Relaxed point defects in Bi24V2O41 (P222)

Each is one defect in a periodic cell, named by the atoms that it adds and removes. Nearby atoms may have rearranged, and its site needn't be the most stable one. Unless it was free, the lattice is the bulk crystal's, which may come from another functional.

Tc in place of one Bi atom (Bi23O41TcV2, charge +4), loosely relaxed in r2SCAN:
67
Lattice="0 -10.2655 0 -10.2714 0 0 0 0 -10.322" pbc="T T T"
O -6.639 -9.536 -10.249
O -2.634 -3.853 -10.204
V -0.084 -0.04 -10.217
Bi -3.187 -8.527 -10.1
O -7.461 -6.75 -10.118
Bi -7.065 -1.847 -10.053
O -5.052 -7.693 -9.193
O -1.15 -0.994 -9.23
O -9.445 -9.329 -9.136
O -5.267 -2.59 -8.94
Bi -0.176 -7.057 -8.464
Bi -3.268 -5.005 -8.444
Bi -10.108 -3.369 -8.387
O -2.057 -8.262 -8.253
Bi -6.913 -5.215 -8.291
O -8.255 -2.109 -8.201
O -1.323 -5.29 -7.731
O -8.91 -5.06 -7.714
O -3.79 -0.16 -7.738
O -6.491 -0.02 -7.652
Bi -5.386 -8.45 -7.235
O -7.158 -7.133 -7.237
O -3.108 -3.148 -7.187
Bi -8.49 -0.205 -7.052
Bi -1.866 -10.109 -6.968
Bi -4.967 -1.85 -6.996
O -10.187 -7.714 -6.484
O -0.118 -2.659 -6.424
O -6.174 -4.282 -6.276
O -4.078 -6.195 -6.117
Bi -8.391 -6.949 -5.394
Bi -1.924 -3.341 -5.358
O -2.606 -8.887 -5.195
V -5.142 -5.214 -5.186
O -7.854 -1.327 -5.215
O -7.721 -8.916 -5.145
Bi -1.722 -6.961 -5.003
O -2.544 -1.363 -5.011
Bi -8.564 -3.283 -4.867
O -6.13 -6.209 -4.195
O -4.205 -4.159 -4.194
O -10.258 -7.599 -3.786
Bi -4.553 -8.522 -3.685
O -10.169 -2.478 -3.667
Bi -8.249 -10.191 -3.508
Bi -5.156 -1.823 -3.317
Bi -1.674 -0.334 -3.246
O -2.952 -7.175 -3.092
O -7.159 -2.922 -3.122
O -6.265 0 -2.927
O -3.657 -10.168 -2.632
O -8.839 -5.126 -2.599
O -1.249 -5.091 -2.441
O -7.904 -8.165 -1.952
O -2.042 -2.073 -1.971
Bi -10.111 -6.739 -1.899
Bi -6.876 -4.656 -1.92
Bi -3.233 -5.385 -1.781
Bi -0.164 -3.208 -1.705
O -5.232 -7.64 -1.545
O -5.079 -2.577 -1.349
O -1.03 -9.293 -0.931
O -9.361 -1.112 -0.84
Tc -6.713 -8.043 -0.674
O -2.509 -6.557 -0.109
O -7.725 -3.858 -0.102
Bi -3.387 -1.898 -0.111

Tc in place of one Bi atom (Bi23O41TcV2, charge +2, atomic moments summing to 1.8 μB), loosely relaxed in r2SCAN:
67
Lattice="0 -10.2655 0 -10.2714 0 0 0 0 -10.322" pbc="T T T"
O -2.634 -3.847 -10.257
O -7.038 -9.581 -10.179
Bi -3.213 -8.52 -10.153
O -7.636 -6.582 -10.184
V -0.155 -0.095 -10.199
Bi -7.058 -1.77 -10.103
O -1.227 -1.127 -9.304
O -5.186 -7.752 -9.23
O -9.682 -9.371 -9.015
O -5.23 -2.503 -8.985
Bi -0.192 -7.052 -8.451
Bi -6.947 -5.275 -8.455
Bi -3.256 -4.976 -8.472
Bi -10.056 -3.324 -8.452
O -2.104 -8.206 -8.244
O -8.247 -2.003 -8.242
O -1.304 -5.239 -7.776
O -8.887 -5.03 -7.743
O -3.77 -0.103 -7.724
O -6.434 -10.26 -7.498
Bi -5.359 -8.424 -7.197
O -7.165 -7.152 -7.233
O -3.061 -3.128 -7.247
Bi -1.818 -10.067 -7.004
Bi -4.906 -1.842 -7.023
Bi -8.441 -0.185 -6.941
O -10.146 -7.669 -6.467
O -0.08 -2.62 -6.49
O -6.116 -4.22 -6.263
O -4.032 -6.128 -6.183
Bi -8.348 -6.905 -5.385
Bi -1.859 -3.357 -5.415
O -2.45 -8.944 -5.202
V -5.09 -5.164 -5.221
O -7.827 -1.302 -5.161
O -2.514 -1.384 -5.093
O -7.661 -8.857 -5.047
Bi -1.675 -7.01 -4.877
Bi -8.509 -3.254 -4.899
O -6.069 -6.181 -4.229
O -4.133 -4.121 -4.222
O -10.179 -7.684 -3.737
O -10.219 -2.586 -3.749
Bi -4.74 -8.529 -3.5
Bi -5.255 -1.845 -3.366
Bi -8.281 -9.913 -3.265
Bi -1.717 -0.343 -3.321
O -2.968 -7.253 -3.08
O -7.173 -3 -3.11
O -6.294 -0.022 -2.794
O -3.684 -10.237 -2.667
O -8.832 -5.151 -2.571
O -1.248 -5.138 -2.492
O -2.064 -2.129 -2.062
O -7.915 -8.057 -2.03
Bi -6.88 -4.722 -1.861
Bi -9.846 -6.899 -1.809
Bi -3.216 -5.425 -1.829
Bi -0.214 -3.314 -1.789
O -5.101 -7.79 -1.496
O -5.077 -2.632 -1.423
O -1.106 -9.36 -0.93
O -9.355 -1.101 -0.796
Tc -6.638 -8.015 -0.445
Bi -3.382 -1.896 -0.216
O -2.548 -6.548 -0.091
O -7.71 -3.84 -0.068

Tc in place of one Bi atom (Bi23O41TcV2), loosely relaxed in r2SCAN:
67
Lattice="0 -10.2655 0 -10.2714 0 0 0 0 -10.322" pbc="T T T"
O -7.932 -6.487 -10.272
V -0.025 -0.094 -10.299
O -2.559 -6.562 -10.242
O -2.634 -3.805 -10.249
O -6.673 -9.284 -9.958
Bi -7.009 -1.735 -10.022
O -5.442 -6.738 -9.81
Bi -3.674 -8.352 -9.689
O -1.151 -1.124 -9.449
O -9.567 -9.365 -9.106
O -5.182 -2.54 -8.933
Bi -6.937 -5.356 -8.572
Bi -0.205 -7.048 -8.5
Bi -3.282 -4.941 -8.498
Bi -10.024 -3.394 -8.415
O -2.011 -8.285 -8.156
O -8.228 -2.031 -8.178
O -1.329 -5.256 -7.781
O -8.93 -5.144 -7.744
O -3.654 -0.209 -7.706
O -6.336 -0.028 -7.475
O -7.021 -7.181 -7.236
O -3.019 -3.132 -7.214
Bi -1.704 -10.152 -7.025
Bi -5.172 -8.437 -7.025
Bi -4.853 -1.87 -6.969
Bi -8.352 -0.124 -6.955
O -10.069 -7.709 -6.531
O -0.094 -2.705 -6.455
O -6.044 -4.158 -6.166
O -4.001 -6.117 -6.144
Bi -8.309 -6.896 -5.468
Bi -1.871 -3.418 -5.368
O -2.346 -9.02 -5.251
V -5.074 -5.168 -5.166
O -2.514 -1.44 -5.094
O -7.944 -1.269 -5.128
O -7.692 -8.865 -5.049
Bi -1.664 -7.058 -4.914
Bi -8.543 -3.251 -4.886
O -6.109 -6.203 -4.251
O -4.136 -4.164 -4.106
O -10.182 -7.686 -3.764
O -0.012 -2.68 -3.729
Bi -4.853 -8.559 -3.565
Bi -8.359 -9.907 -3.272
Bi -5.272 -1.843 -3.321
Bi -1.761 -0.329 -3.331
O -3.006 -7.303 -3.17
O -7.215 -2.989 -3.104
O -6.367 -0.036 -2.791
O -3.744 -0.006 -2.729
O -8.94 -5.132 -2.525
O -1.377 -5.183 -2.443
O -2.115 -2.114 -2.061
O -7.986 -8.052 -2.047
Bi -6.98 -4.713 -1.853
Bi -9.92 -6.972 -1.782
Bi -3.342 -5.64 -1.754
Bi -0.344 -3.406 -1.762
O -5.234 -7.647 -1.703
O -5.122 -2.553 -1.357
O -0.807 -9.391 -1.157
O -9.143 -1.095 -0.805
Tc -6.689 -7.852 -0.486
Bi -3.354 -1.836 -0.192
O -7.695 -3.738 -0.069

Tc in place of one Bi atom (Bi23O41TcV2, charge -2), loosely relaxed in r2SCAN:
67
Lattice="0 -10.2655 0 -10.2714 0 0 0 0 -10.322" pbc="T T T"
V -10.265 -10.255 -10.258
O -7.605 -3.88 -10.29
O -2.677 -3.673 -10.277
Bi -3.393 -8.427 -10.219
O -7.425 -6.534 -10.193
Bi -6.845 -1.799 -10.173
O -0.755 -1.198 -9.277
O -9.503 -9.139 -9.167
O -5.113 -7.742 -9.009
O -5.154 -2.527 -8.96
Bi -3.308 -4.868 -8.602
Bi -9.931 -3.309 -8.563
Bi -0.255 -6.967 -8.546
Bi -6.887 -5.309 -8.543
O -2.112 -8.172 -8.266
O -8.133 -2.06 -8.231
O -8.847 -5.114 -7.761
O -1.36 -5.142 -7.844
O -6.481 -10.2 -7.599
O -3.758 -0.033 -7.605
O -7.143 -7.229 -7.298
O -3.066 -2.992 -7.274
Bi -1.792 -9.918 -6.952
Bi -5.31 -8.442 -7.036
Bi -4.893 -1.808 -6.989
Bi -8.444 -0.303 -6.931
O -0.049 -2.612 -6.585
O -10.195 -7.623 -6.516
O -4.189 -6.068 -6.205
O -6.164 -4.07 -6.122
Bi -8.351 -6.924 -5.556
Bi -1.822 -3.274 -5.494
O -7.737 -8.91 -5.161
O -2.419 -8.824 -5.201
V -5.144 -5.081 -5.173
O -7.783 -1.386 -5.181
O -2.51 -1.306 -5.147
Bi -1.576 -6.876 -4.806
Bi -8.6 -3.319 -4.786
O -6.133 -6.116 -4.192
O -4.136 -4.05 -4.209
O -0.116 -2.481 -3.82
O -10.219 -7.826 -3.679
O -10.105 -5.272 -3.605
Bi -4.796 -8.343 -3.389
Bi -8.528 -9.861 -3.315
Bi -5.553 -1.82 -3.306
Bi -1.79 -0.268 -3.328
O -3.015 -7.051 -3.077
O -7.329 -3.096 -2.995
O -6.541 -10.247 -2.677
O -3.764 -10.118 -2.738
O -8.085 -8.006 -2.262
Tc -9.485 -6.596 -2.307
O -2.243 -1.998 -2.121
Bi -0.703 -3.591 -1.999
Bi -3.384 -5.148 -1.817
Bi -7.08 -5.169 -1.713
O -5.18 -7.707 -1.416
O -5.092 -2.486 -1.349
O -9.059 -0.633 -0.978
O -1.207 -9.529 -0.905
O -0.068 -6.276 -0.906
Bi -6.748 -8.633 -0.242
Bi -3.452 -1.599 -0.196
O -5.15 -10.231 0
O -2.805 -6.341 -0.043

Tc in place of one Bi atom (Bi23O41TcV2, charge -4), loosely relaxed in r2SCAN:
67
Lattice="0 -10.2655 0 -10.2714 0 0 0 0 -10.322" pbc="T T T"
O -5.161 -10.251 -10.305
O -2.675 -3.671 -10.281
V -10.258 -10.251 -10.246
Bi -3.396 -8.448 -10.2
O -7.673 -3.86 -10.21
Bi -6.836 -1.808 -10.19
O -7.454 -6.565 -10.125
O -0.807 -1.161 -9.277
O -9.463 -9.156 -9.151
O -5.079 -7.732 -8.981
O -5.16 -2.538 -8.957
Bi -0.197 -6.934 -8.591
Bi -3.287 -4.874 -8.62
Bi -9.878 -3.303 -8.632
Bi -6.876 -5.317 -8.524
O -2.063 -8.166 -8.293
O -8.144 -1.966 -8.259
O -1.335 -5.139 -7.887
O -8.833 -5.059 -7.766
O -6.467 -10.149 -7.554
O -3.715 -0.039 -7.647
O -3.063 -3.011 -7.274
O -7.085 -7.168 -7.196
Bi -5.303 -8.384 -6.993
Bi -4.855 -1.784 -7.005
Bi -1.77 -9.888 -6.949
Bi -8.434 -0.24 -6.914
O -0.02 -2.621 -6.616
O -10.208 -7.598 -6.533
O -4.168 -6.029 -6.297
O -6.152 -4.035 -6.105
Bi -1.773 -3.291 -5.512
Bi -8.399 -6.878 -5.396
O -2.515 -8.861 -5.211
V -5.115 -5.086 -5.21
O -7.769 -1.406 -5.224
O -7.749 -8.887 -5.093
O -2.511 -1.345 -5.143
Bi -1.593 -6.894 -4.831
Bi -8.606 -3.311 -4.792
O -6.056 -6.178 -4.265
O -4.104 -4.088 -4.216
O -10.232 -7.906 -3.78
O -0.112 -2.506 -3.835
O -0.133 -5.331 -3.675
Bi -4.804 -8.386 -3.367
Bi -8.557 -9.868 -3.27
Bi -5.556 -1.836 -3.319
Bi -1.775 -0.305 -3.337
O -3.055 -7.066 -3.083
O -7.341 -3.043 -3.007
O -3.739 -10.134 -2.704
O -6.541 -0.012 -2.687
Tc -9.482 -6.576 -2.389
O -8.127 -8.086 -2.148
O -2.208 -2.009 -2.111
Bi -0.679 -3.724 -1.967
Bi -3.405 -5.179 -1.839
Bi -7.252 -5.19 -1.717
O -5.186 -7.751 -1.391
O -5.064 -2.506 -1.369
O -1.149 -9.484 -0.92
O -0.006 -5.973 -0.891
O -9.065 -0.695 -0.936
Bi -6.775 -8.635 -0.207
Bi -3.425 -1.602 -0.226
O -2.821 -6.362 -0.054

Tc in place of one Bi atom (Bi23O41TcV2, charge -3, atomic moments summing to 2.7 μB), loosely relaxed in r2SCAN:
67
Lattice="0 -10.2655 0 -10.2714 0 0 0 0 -10.322" pbc="T T T"
V -0.074 -10.246 -10.289
O -2.678 -3.775 -10.251
Bi -3.487 -8.534 -10.124
Bi -6.91 -1.758 -9.978
O -9.396 -9.124 -9.423
O -1.151 -0.777 -9.184
O -5.197 -7.772 -9.006
O -5.127 -2.599 -8.981
Bi -7.004 -5.571 -8.6
Bi -3.34 -4.918 -8.552
Bi -10.016 -3.354 -8.62
Bi -0.297 -7.01 -8.453
O -2.16 -8.177 -8.163
O -8.154 -2.335 -8.247
O -8.996 -5.165 -8.015
O -6.531 -0.192 -7.883
O -1.389 -5.197 -7.814
O -3.746 -0.109 -7.565
O -7.323 -7.353 -7.216
O -3.078 -3.093 -7.238
Bi -5.55 -8.704 -7.069
Bi -4.889 -1.865 -7.001
Bi -1.757 -9.96 -6.944
O -0.113 -2.671 -6.661
Bi -8.397 -0.659 -6.589
O -0.02 -7.645 -6.461
O -6.135 -4.166 -6.226
O -4.119 -6.134 -6.109
Bi -1.793 -3.308 -5.438
Bi -8.497 -7.011 -5.251
O -6.738 -10.151 -5.24
O -2.533 -8.829 -5.172
V -5.13 -5.106 -5.174
Bi -8.375 -3.33 -5.063
O -2.429 -1.344 -5.109
Bi -1.829 -6.857 -4.963
O -9.383 -10.038 -4.589
O -4.147 -4.03 -4.248
O -6.113 -6.085 -4.142
O -10.197 -2.663 -3.922
Tc -7.834 -9.367 -3.778
O -0.141 -7.424 -3.763
Bi -4.677 -8.393 -3.417
Bi -1.584 -0.227 -3.353
Bi -5.418 -1.63 -3.301
O -7.188 -3.023 -3.187
O -3.011 -7.055 -3.083
O -3.641 -10.16 -2.726
O -6.473 -10.142 -2.504
O -8.879 -5.248 -2.471
O -1.332 -4.992 -2.44
O -8.296 -8.261 -2.166
O -1.939 -2.001 -2.082
Bi -0.141 -3.245 -1.915
Bi -9.992 -6.993 -1.767
Bi -6.919 -4.89 -1.829
Bi -3.278 -5.225 -1.721
O -5.123 -7.714 -1.43
O -5.043 -2.54 -1.432
O -0.985 -9.355 -1.158
O -9.35 -1.177 -0.691
Bi -6.79 -8.7 -0.4
Bi -3.458 -1.67 -0.222
O -7.559 -6.564 -0.087
O -7.546 -3.826 -0.077
O -5.024 -10.247 -0.024
O -2.722 -6.422 -0.024

Tc in place of one Bi atom (Bi23O41TcV2, charge -1, atomic moments summing to 0.9 μB), loosely relaxed in r2SCAN:
67
Lattice="0 -10.2655 0 -10.2714 0 0 0 0 -10.322" pbc="T T T"
V -10.258 -10.264 -10.263
Bi -3.367 -8.422 -10.254
O -2.658 -3.669 -10.268
O -7.38 -6.515 -10.228
Bi -6.854 -1.797 -10.167
O -0.767 -1.185 -9.264
O -9.463 -9.165 -9.176
O -5.105 -7.758 -9.03
O -5.151 -2.533 -8.957
Bi -0.255 -6.985 -8.582
Bi -6.883 -5.299 -8.553
Bi -3.29 -4.873 -8.596
Bi -9.948 -3.319 -8.531
O -2.114 -8.203 -8.308
O -8.133 -2.079 -8.213
O -1.349 -5.167 -7.841
O -8.849 -5.133 -7.781
O -6.483 -10.207 -7.603
O -3.764 -0.064 -7.623
O -7.127 -7.234 -7.318
O -3.065 -3.009 -7.254
Bi -5.298 -8.466 -7.057
Bi -1.797 -9.945 -6.989
Bi -4.897 -1.831 -6.98
Bi -8.457 -0.291 -6.962
O -0.061 -2.611 -6.56
O -10.214 -7.643 -6.548
O -6.12 -4.099 -6.152
O -4.09 -6.071 -6.125
Bi -8.374 -6.917 -5.615
Bi -1.828 -3.263 -5.465
O -2.481 -8.816 -5.261
O -7.759 -8.892 -5.159
V -5.124 -5.086 -5.157
O -7.83 -1.334 -5.141
O -2.51 -1.296 -5.132
Bi -1.689 -6.908 -4.866
Bi -8.586 -3.292 -4.765
O -6.135 -6.117 -4.195
O -4.169 -4.03 -4.164
O -0.1 -2.5 -3.768
O -0.039 -7.812 -3.68
O -9.94 -5.248 -3.512
Bi -8.516 -9.919 -3.358
Bi -4.86 -8.349 -3.408
Bi -5.501 -1.813 -3.285
Bi -1.808 -0.242 -3.311
O -3.07 -7.045 -3.121
O -7.292 -3.098 -2.992
O -6.548 -10.236 -2.684
O -3.786 -10.105 -2.748
Tc -9.53 -6.631 -2.348
O -8.2 -8.004 -2.24
O -2.254 -1.959 -2.09
Bi -0.749 -3.517 -1.911
Bi -3.345 -5.144 -1.826
Bi -7.004 -5.158 -1.716
O -5.222 -7.691 -1.442
O -5.084 -2.49 -1.328
O -9.082 -0.688 -0.986
O -1.188 -9.504 -0.903
O -0.004 -6.172 -0.903
Bi -6.721 -8.635 -0.196
O -2.782 -6.344 -0.059
Bi -3.476 -1.589 -0.131
O -5.149 -10.235 -0.005
O -7.559 -3.88 -0.001

Tc in place of one Bi atom (Bi23O41TcV2, charge +1, atomic moments summing to 0.9 μB), loosely relaxed in r2SCAN:
67
Lattice="0 -10.2655 0 -10.2714 0 0 0 0 -10.322" pbc="T T T"
O -7.674 -6.502 -10.25
O -2.629 -3.814 -10.274
Bi -7.044 -1.754 -10.152
V -0.15 -0.08 -10.225
O -7.04 -9.622 -10.07
Bi -3.279 -8.477 -10.131
O -1.227 -1.117 -9.34
O -5.146 -7.705 -9.143
O -9.703 -9.345 -9.032
O -5.211 -2.446 -8.997
Bi -0.214 -7.02 -8.464
Bi -6.966 -5.304 -8.54
Bi -3.266 -4.934 -8.485
Bi -10.025 -3.307 -8.48
O -8.222 -1.965 -8.276
O -2.111 -8.164 -8.223
O -1.308 -5.198 -7.795
O -8.889 -5.028 -7.766
O -3.757 -0.063 -7.721
O -6.385 -10.231 -7.416
O -3.045 -3.097 -7.266
O -7.162 -7.148 -7.23
Bi -5.317 -8.373 -7.115
Bi -1.803 -10.027 -7.025
Bi -4.898 -1.804 -7.023
Bi -8.404 -0.173 -6.943
O -10.147 -7.645 -6.48
O -0.056 -2.607 -6.515
O -4.036 -6.074 -6.191
O -6.094 -4.146 -6.189
Bi -8.358 -6.895 -5.391
Bi -1.839 -3.34 -5.437
O -2.413 -8.936 -5.21
V -5.081 -5.127 -5.193
O -7.813 -1.313 -5.179
O -2.495 -1.37 -5.12
O -7.684 -8.85 -5.038
Bi -1.685 -6.992 -4.856
Bi -8.488 -3.265 -4.91
O -6.074 -6.151 -4.214
O -4.098 -4.112 -4.186
O -10.218 -2.598 -3.775
O -10.199 -7.688 -3.729
Bi -4.824 -8.511 -3.44
Bi -5.282 -1.852 -3.389
Bi -1.742 -0.306 -3.349
Bi -8.319 -9.9 -3.247
O -2.995 -7.245 -3.092
O -7.189 -3.022 -3.1
O -6.328 -0.036 -2.763
O -3.713 -10.24 -2.695
O -8.859 -5.167 -2.583
O -1.296 -5.11 -2.533
O -2.064 -2.103 -2.085
O -7.954 -8.085 -2.034
Bi -9.827 -6.937 -1.779
Bi -3.248 -5.424 -1.836
Bi -6.914 -4.776 -1.836
Bi -0.245 -3.324 -1.816
O -5.058 -7.813 -1.431
O -5.061 -2.617 -1.444
O -1.081 -9.353 -0.971
O -9.338 -1.077 -0.821
Tc -6.649 -8.06 -0.37
Bi -3.372 -1.867 -0.247
O -2.541 -6.528 -0.086
O -7.737 -3.827 -0.069

Tc in place of one Bi atom (Bi23O41TcV2, charge +3, atomic moments summing to 0.9 μB), loosely relaxed in r2SCAN:
67
Lattice="0 -10.2655 0 -10.2714 0 0 0 0 -10.322" pbc="T T T"
O -7.071 -9.545 -10.177
Bi -3.172 -8.531 -10.183
O -7.546 -6.585 -10.23
O -2.615 -3.849 -10.212
V -0.136 -0.073 -10.199
Bi -7.036 -1.857 -10.082
O -5.233 -7.777 -9.289
O -1.196 -1.094 -9.282
O -9.611 -9.357 -9.04
O -5.239 -2.575 -8.958
Bi -0.214 -7.054 -8.455
Bi -6.939 -5.256 -8.423
Bi -3.268 -4.977 -8.443
Bi -10.093 -3.35 -8.42
O -2.112 -8.239 -8.258
O -8.249 -2.061 -8.222
O -8.901 -5.056 -7.754
O -1.32 -5.253 -7.742
O -3.796 -0.134 -7.711
O -6.475 -10.263 -7.622
O -7.18 -7.152 -7.272
Bi -5.395 -8.447 -7.238
O -3.084 -3.133 -7.206
Bi -1.85 -10.083 -6.986
Bi -4.931 -1.868 -7.005
Bi -8.475 -0.199 -7.003
O -10.166 -7.685 -6.476
O -0.101 -2.633 -6.462
O -6.104 -4.266 -6.305
O -4.017 -6.167 -6.124
Bi -8.365 -6.893 -5.424
Bi -1.876 -3.354 -5.372
O -2.48 -8.939 -5.179
V -5.098 -5.183 -5.211
O -7.636 -8.841 -5.111
O -7.864 -1.257 -5.148
O -2.532 -1.38 -5.049
Bi -1.686 -7.004 -4.893
Bi -8.518 -3.233 -4.879
O -6.097 -6.174 -4.215
O -4.169 -4.115 -4.213
O -10.167 -7.671 -3.75
O -10.209 -2.555 -3.724
Bi -4.705 -8.515 -3.529
Bi -8.254 -9.953 -3.381
Bi -5.208 -1.831 -3.337
Bi -1.71 -0.328 -3.3
O -2.957 -7.236 -3.052
O -7.15 -2.969 -3.116
O -6.281 -0.002 -2.824
O -3.672 -10.202 -2.629
O -8.81 -5.134 -2.609
O -1.214 -5.127 -2.448
O -7.856 -8.042 -1.997
O -2.051 -2.112 -2.021
Bi -6.851 -4.72 -1.918
Bi -9.879 -6.843 -1.847
Bi -3.193 -5.405 -1.805
Bi -0.187 -3.271 -1.758
O -5.153 -7.783 -1.51
O -5.067 -2.611 -1.386
O -1.105 -9.311 -0.898
O -9.355 -1.068 -0.822
Tc -6.673 -8.062 -0.477
Bi -3.363 -1.899 -0.176
O -2.543 -6.546 -0.078
O -7.697 -3.867 -0.096
